Relaxed point defects in ZnMg3O4 (Cm)

Each is one defect in a periodic cell, named by the atoms that it adds and removes. Nearby atoms may have rearranged, and its site needn't be the most stable one. Unless it was free, the lattice is the bulk crystal's, which may come from another functional.

One O vacancy (Mg36O47Zn12, charge +2), loosely relaxed in r2SCAN:
95
Lattice="8.4396 0 0.0008 0 8.4399 0 -4.2117 0 12.6702" pbc="T T T"
O 4.289 2.054 0.002
O 8.371 2.062 0.002
O 4.288 6.386 0.001
O 8.369 6.378 0.002
Mg 0.156 8.439 0
O -0.038 0 2.019
O 4.253 4.219 2.05
Mg 2.105 -0.001 2.119
O 4.251 0 2.051
Mg -0.007 2.105 2.117
O 2.108 2.075 2.104
Mg 4.221 2.112 2.12
O 6.326 2.086 2.101
O -0.034 4.22 2.076
Zn 2.109 4.219 2.137
Mg 6.328 4.219 2.122
Mg -0.007 6.334 2.118
Mg 4.222 6.326 2.119
O 2.107 6.364 2.104
O 6.328 6.353 2.103
Zn 6.332 0 2.274
Mg 4.215 -0.001 4.235
O -0.004 2.123 4.208
Mg 2.112 2.113 4.23
O 4.226 2.083 4.21
Mg -0.001 4.22 4.212
O 2.088 4.219 4.228
Zn 4.221 4.219 4.237
O 6.352 4.219 4.181
O -0.003 6.316 4.209
Mg 2.112 6.325 4.23
O 4.224 6.355 4.209
O 2.134 8.438 4.168
Zn 0.016 -0.001 4.26
O 6.307 0.001 4.277
Mg 6.33 2.12 4.261
Mg 6.33 6.32 4.261
O -2.109 2.09 6.344
Mg 0 2.114 6.334
O 2.11 2.138 6.322
Mg 4.221 2.113 6.334
Zn -2.107 4.219 6.347
O 0.022 4.219 6.308
Mg 2.112 4.219 6.335
O -2.109 6.349 6.344
Mg 0.001 6.325 6.335
O 2.111 6.3 6.322
Mg 4.221 6.326 6.334
Zn 2.113 8.439 6.308
O 4.245 8.439 6.308
Mg -2.108 0 6.354
O -0.023 0 6.355
O 4.202 4.22 6.362
Mg -0.001 0 8.424
O 2.091 0 8.406
Zn 4.24 -0.001 8.406
Mg -2.104 2.118 8.435
Mg 2.114 2.117 8.401
Zn 0.001 4.219 8.437
Mg -2.103 6.32 8.436
Mg 2.115 6.322 8.401
O 0.01 2.083 8.456
O 4.219 2.122 8.457
O -2.127 4.219 8.492
O 2.138 4.219 8.465
Mg 4.229 4.22 8.454
O 4.221 6.317 8.457
O 0.01 6.356 8.456
O -2.082 8.438 8.471
Mg 2.124 0 10.356
Mg -2.108 0.001 10.534
Mg 0.012 2.105 10.549
Mg -2.103 4.221 10.549
Mg 2.113 4.219 10.535
Mg 0.013 6.328 10.549
O -2.104 2.098 10.555
O 2.116 2.062 10.564
Mg 4.22 2.105 10.55
O 0.016 4.217 10.614
O 4.214 4.22 10.587
O -2.104 6.344 10.557
Mg 4.22 6.334 10.551
O 2.117 6.377 10.563
O 0.063 8.436 10.613
O 4.167 0 10.651
O -2.105 4.219 12.644
O -2.101 -0.001 12.663
Mg -0.148 0.001 12.668
Zn -2.104 2.138 12.664
Zn 2.118 2.229 12.666
Mg -4.204 4.219 12.668
Mg -0.003 4.221 12.668
O 2.118 4.22 12.664
Zn 2.117 6.212 12.666
Zn -2.103 6.301 12.664

One O vacancy (Mg72O95Zn24), relaxed in r2SCAN:
191
Lattice="8.4396 -8.4399 0.0008 8.4396 8.4399 0.0008 -4.2117 0 12.6702" pbc="T T T"
Zn 6.331 -1.932 0.016
Mg 4.128 0.002 0.001
Mg 8.533 0.002 0.005
Zn 6.33 1.971 0.015
O 8.448 2.097 0
Zn 6.323 0.004 1.856
O 6.329 -6.299 2.141
Mg 8.434 -6.325 2.108
O 4.24 -4.215 2.069
Mg 6.329 -4.208 2.086
O 8.418 -4.215 2.095
Zn 10.547 -4.219 2.114
O 2.105 -2.084 2.142
Mg 4.219 -2.109 2.115
Mg 8.439 -2.104 2.117
O 10.555 -2.085 2.145
Mg 12.663 -2.115 2.111
O 0.017 0.002 2.069
Mg 2.091 0.002 2.105
O 4.17 0.002 2.09
O 8.49 0.002 2.068
Mg 10.567 0.001 2.11
O 12.642 0.001 2.098
Zn 14.768 0.002 2.111
O 2.104 2.087 2.141
Mg 4.218 2.112 2.115
Mg 8.441 2.107 2.118
O 10.555 2.088 2.145
Mg 12.664 2.118 2.11
O 4.241 4.217 2.068
Mg 6.328 4.212 2.09
O 8.417 4.218 2.095
Zn 10.548 4.221 2.114
O 6.33 6.301 2.141
Mg 8.435 6.329 2.109
O 6.33 -2.148 2.164
O 6.33 2.15 2.163
Mg 6.331 -6.324 4.23
O 8.44 -6.302 4.222
Zn 4.225 -4.216 4.221
O 6.354 -4.218 4.2
Mg 8.439 -4.216 4.209
O 10.529 -4.219 4.248
Mg 2.111 -2.109 4.23
O 4.217 -2.082 4.221
Mg 6.334 -2.089 4.221
O 8.448 -2.135 4.224
Mg 10.553 -2.108 4.234
O 12.663 -2.085 4.224
Zn -0.001 0.001 4.221
O 2.134 0.002 4.197
Mg 4.241 0.001 4.192
O 6.314 0.002 4.227
Zn 8.421 0.001 4.204
O 10.578 0.001 4.202
Mg 12.664 0.001 4.213
O 14.748 0.001 4.247
Mg 2.111 2.112 4.23
O 4.218 2.086 4.221
Mg 6.334 2.092 4.222
O 8.448 2.139 4.224
Mg 10.553 2.111 4.234
O 12.663 2.087 4.224
Zn 4.225 4.218 4.221
O 6.354 4.22 4.2
Mg 8.44 4.219 4.21
O 10.529 4.222 4.248
Mg 6.332 6.327 4.23
O 8.44 6.305 4.222
Mg 6.332 -8.438 6.34
O 6.334 -6.356 6.334
Mg 4.224 -6.327 6.332
Mg 8.442 -6.327 6.329
Mg 2.114 -4.218 6.34
Zn 6.333 -4.215 6.326
O 8.468 -4.22 6.311
O 2.113 -2.135 6.331
Mg 4.226 -2.106 6.325
O 6.335 -2.08 6.331
Mg 8.445 -2.107 6.329
O 10.555 -2.138 6.336
Zn 2.115 0.002 6.317
O 4.25 0.002 6.301
Mg 6.338 0.002 6.329
Zn 10.551 0.002 6.328
O 12.688 0.001 6.312
O 2.113 2.138 6.331
Mg 4.226 2.109 6.325
O 6.335 2.083 6.332
Mg 8.445 2.111 6.329
O 10.556 2.141 6.336
Mg 2.114 4.221 6.34
Zn 6.334 4.218 6.327
O 8.468 4.222 6.311
Mg 4.224 6.33 6.332
Mg 8.442 6.33 6.329
O 6.334 6.358 6.334
O 4.2 -4.216 6.36
O -0.022 0.002 6.355
O 8.422 0.002 6.358
O 4.2 4.219 6.36
O 4.226 -6.301 8.438
Mg 6.335 -6.324 8.428
O 2.142 -4.21 8.449
Zn 8.448 -4.22 8.445
O 0.007 -2.078 8.438
Mg 2.116 -2.108 8.419
O 4.226 -2.126 8.437
Mg 6.339 -2.11 8.427
O 8.448 -2.085 8.437
Mg 10.557 -2.111 8.432
O -2.077 0.002 8.446
Mg 0.001 0.001 8.441
O 2.092 0.002 8.449
Zn 4.238 0.002 8.427
O 6.36 0.002 8.446
Zn 12.664 0.001 8.443
O 0.007 2.082 8.438
Mg 2.116 2.112 8.419
O 4.226 2.129 8.438
Mg 6.339 2.113 8.427
O 8.448 2.088 8.437
Mg 10.557 2.115 8.432
O 2.142 4.214 8.449
Zn 8.449 4.222 8.446
O 4.226 6.304 8.438
Mg 6.335 6.327 8.429
Mg 4.226 -4.215 8.453
O 6.312 -4.217 8.467
Mg 8.45 0.001 8.45
O 10.533 0.002 8.468
Mg 4.227 4.218 8.453
O 6.312 4.22 8.467
O 6.335 -6.332 10.512
O 2.118 -2.084 10.513
O 6.339 -2.104 10.512
O 10.556 -2.117 10.515
Mg -2.12 0.002 10.543
Mg 2.122 0.002 10.483
Mg 6.352 0.002 10.546
O 2.118 2.088 10.516
O 6.339 2.108 10.513
O 10.556 2.12 10.514
O 6.335 6.335 10.512
Mg 4.222 -6.324 10.551
Mg 2.117 -4.2 10.566
O 4.226 -4.21 10.564
Mg 6.338 -4.217 10.55
O 8.448 -4.226 10.59
Mg 0.007 -2.107 10.553
Mg 4.229 -2.105 10.554
Mg 8.451 -2.112 10.551
O 0.018 0.002 10.578
O 4.216 0.002 10.61
O 8.451 0.002 10.562
Mg 10.557 0.002 10.551
O 12.662 0.002 10.586
Mg 0.006 2.11 10.552
Mg 4.23 2.108 10.554
Mg 8.451 2.116 10.551
Mg 2.117 4.206 10.563
O 4.226 4.214 10.564
Mg 6.338 4.221 10.551
O 8.448 4.229 10.589
Mg 4.222 6.328 10.551
O 6.336 -4.219 12.634
O 10.555 0.001 12.636
O 6.336 4.221 12.634
Zn 2.116 -6.311 12.658
O 4.22 -6.321 12.665
Zn 6.321 -6.32 12.661
Mg 0.021 -4.202 12.665
O 2.119 -4.182 12.657
Mg 4.214 -4.203 12.667
O -0.004 -2.089 12.667
O 4.24 -2.093 12.67
Zn 6.352 -2.116 12.667
O 8.454 -2.114 12.667
O -2.129 0.002 12.653
O 6.368 0.002 12.658
Mg 8.463 0.002 12.666
Mg 12.65 0.002 12.665
O -0.001 2.093 12.667
Zn 6.353 2.12 12.667
O 8.453 2.116 12.667
Mg 0.017 4.208 12.665
O 2.119 4.183 12.658
Mg 4.218 4.208 12.667
Zn 2.116 6.315 12.66
O 4.22 6.324 12.666
Zn 6.323 6.324 12.662

One O vacancy (Mg72O95Zn24, charge +1, atomic moments summing to 0.5 μB), loosely relaxed in r2SCAN:
191
Lattice="8.4396 -8.4399 0.0008 8.4396 8.4399 0.0008 -4.2117 0 12.6702" pbc="T T T"
O 8.435 -6.325 0.002
Mg 4.22 -4.221 0.001
Mg 8.439 -4.221 0.002
O 4.246 -2.078 0.004
Zn 6.33 -2.119 0.004
O 8.414 -2.083 0.006
Zn 10.564 -2.118 0
O 12.663 -2.112 0.004
Mg 4.116 0 0.003
Mg 8.547 0 0.008
Mg 12.671 0 0.002
Mg 16.866 0 0.001
O 4.246 2.078 0.004
Zn 6.33 2.119 0.004
O 8.414 2.083 0.006
Zn 10.564 2.118 0
O 12.663 2.112 0.004
Mg 4.22 4.221 0.001
Mg 8.439 4.221 0.002
O 8.435 6.325 0.002
O 6.33 -6.304 2.148
Mg 8.435 -6.33 2.114
O 4.246 -4.214 2.07
Mg 6.329 -4.225 2.105
O 8.413 -4.213 2.097
Zn 10.549 -4.22 2.122
O 2.113 -2.083 2.137
Mg 4.217 -2.113 2.117
O 6.329 -2.118 2.14
Mg 8.441 -2.107 2.119
O 10.546 -2.083 2.143
Mg 12.663 -2.112 2.117
O 0.018 0 2.074
Mg 2.09 0 2.111
O 4.207 0 2.08
Zn 6.328 0 2.15
O 8.448 0 2.055
Mg 10.566 0 2.114
O 12.641 0 2.103
Zn 14.768 0 2.121
O 2.113 2.083 2.137
Mg 4.217 2.113 2.117
O 6.33 2.118 2.14
Mg 8.441 2.107 2.119
O 10.547 2.083 2.143
Mg 12.663 2.113 2.117
O 4.246 4.214 2.07
Mg 6.329 4.225 2.105
O 8.413 4.213 2.097
Zn 10.549 4.22 2.122
O 6.33 6.304 2.148
Mg 8.435 6.33 2.114
Mg 6.332 -6.329 4.237
O 8.443 -6.303 4.224
Zn 4.223 -4.221 4.228
O 6.355 -4.214 4.198
Mg 8.441 -4.219 4.215
O 10.529 -4.219 4.248
Mg 2.112 -2.112 4.231
O 4.224 -2.081 4.221
Mg 6.332 -2.112 4.247
O 8.441 -2.13 4.226
Mg 10.554 -2.11 4.239
O 12.661 -2.086 4.227
Zn -0.002 0 4.223
O 2.14 0 4.196
Mg 4.221 0 4.221
O 6.31 0 4.245
Zn 8.449 0 4.242
O 10.571 0 4.201
Mg 12.664 0 4.217
Mg 2.112 2.112 4.231
O 4.224 2.081 4.221
Mg 6.332 2.112 4.247
O 8.441 2.13 4.226
Mg 10.554 2.11 4.239
O 12.661 2.086 4.227
Zn 4.223 4.221 4.228
O 6.355 4.214 4.198
Mg 8.441 4.219 4.215
O 10.529 4.219 4.248
Mg 6.332 6.329 4.237
O 8.443 6.303 4.223
O 14.748 0 4.253
O 6.335 -6.355 6.338
Mg 4.224 -6.329 6.338
Mg 8.443 -6.329 6.334
Mg 2.114 -4.22 6.345
Zn 6.334 -4.221 6.338
O 8.467 -4.22 6.314
O 2.115 -2.137 6.329
Mg 4.224 -2.111 6.334
O 6.333 -2.081 6.343
Mg 8.444 -2.111 6.34
O 10.553 -2.138 6.34
Mg -2.108 0 6.345
Zn 2.11 0 6.324
O 4.248 0 6.311
Mg 6.334 0 6.346
Zn 10.556 0 6.34
O 12.687 0 6.315
O 2.115 2.137 6.329
Mg 4.224 2.111 6.334
O 6.333 2.082 6.343
Mg 8.444 2.112 6.34
O 10.553 2.138 6.34
Mg 2.114 4.22 6.345
Zn 6.334 4.221 6.338
O 8.467 4.22 6.314
Mg 4.224 6.329 6.338
Mg 8.443 6.329 6.333
O 6.335 6.355 6.338
O 4.201 -4.217 6.364
O -0.021 0 6.353
O 8.417 0 6.37
O 4.201 4.217 6.364
O 4.227 -6.303 8.444
Mg 6.336 -6.327 8.435
Zn 8.448 -4.22 8.449
O 0.01 -2.08 8.447
Mg 2.116 -2.115 8.417
O 4.223 -2.126 8.448
Mg 6.338 -2.114 8.439
O 8.445 -2.087 8.446
Mg 10.557 -2.109 8.437
Mg -0.001 0 8.438
Zn 4.237 0 8.429
Zn 12.665 0 8.449
O 0.01 2.079 8.447
Mg 2.116 2.115 8.417
O 4.223 2.126 8.448
Mg 6.338 2.115 8.439
O 8.445 2.087 8.446
Mg 10.557 2.109 8.438
Zn 8.448 4.22 8.449
O 4.227 6.303 8.444
Mg 6.336 6.327 8.435
O 2.142 -4.213 8.456
Mg 4.228 -4.219 8.458
O 6.313 -4.22 8.477
O -2.074 0 8.455
O 2.091 0 8.452
O 6.355 0 8.453
Mg 8.449 0 8.462
O 10.532 0 8.473
O 2.142 4.213 8.456
Mg 4.228 4.219 8.458
O 6.313 4.22 8.477
O 6.341 -6.335 10.526
O 2.118 -2.083 10.534
O 6.333 -2.105 10.531
O 10.557 -2.114 10.522
Mg -2.12 0 10.548
Mg 2.124 0 10.46
Mg 6.353 0 10.549
O 2.118 2.082 10.534
O 6.333 2.105 10.531
O 10.557 2.114 10.522
O 6.341 6.335 10.526
Mg 4.223 -6.33 10.555
Mg 2.117 -4.222 10.557
O 4.224 -4.212 10.574
Mg 6.339 -4.22 10.555
O 8.45 -4.227 10.601
Mg 0.008 -2.109 10.556
Mg 4.228 -2.106 10.558
Mg 8.451 -2.112 10.557
O 0.033 0 10.591
O 4.203 0 10.628
O 8.451 0 10.571
Mg 10.559 0 10.554
O 12.664 0 10.594
Mg 0.008 2.109 10.556
Mg 4.228 2.106 10.558
Mg 8.451 2.112 10.557
Mg 2.116 4.223 10.557
O 4.224 4.212 10.574
Mg 6.339 4.22 10.555
O 8.45 4.228 10.601
Mg 4.223 6.329 10.555
O 6.336 -4.22 12.643
O 10.556 0 12.643
O 6.336 4.22 12.643
Zn 2.117 -6.326 12.668
Zn 6.323 -6.323 12.665
O 2.119 -4.204 12.665
O -2.121 0 12.664
O 6.36 0 12.665
O 2.119 4.204 12.665
Zn 2.117 6.326 12.668
Zn 6.323 6.323 12.665
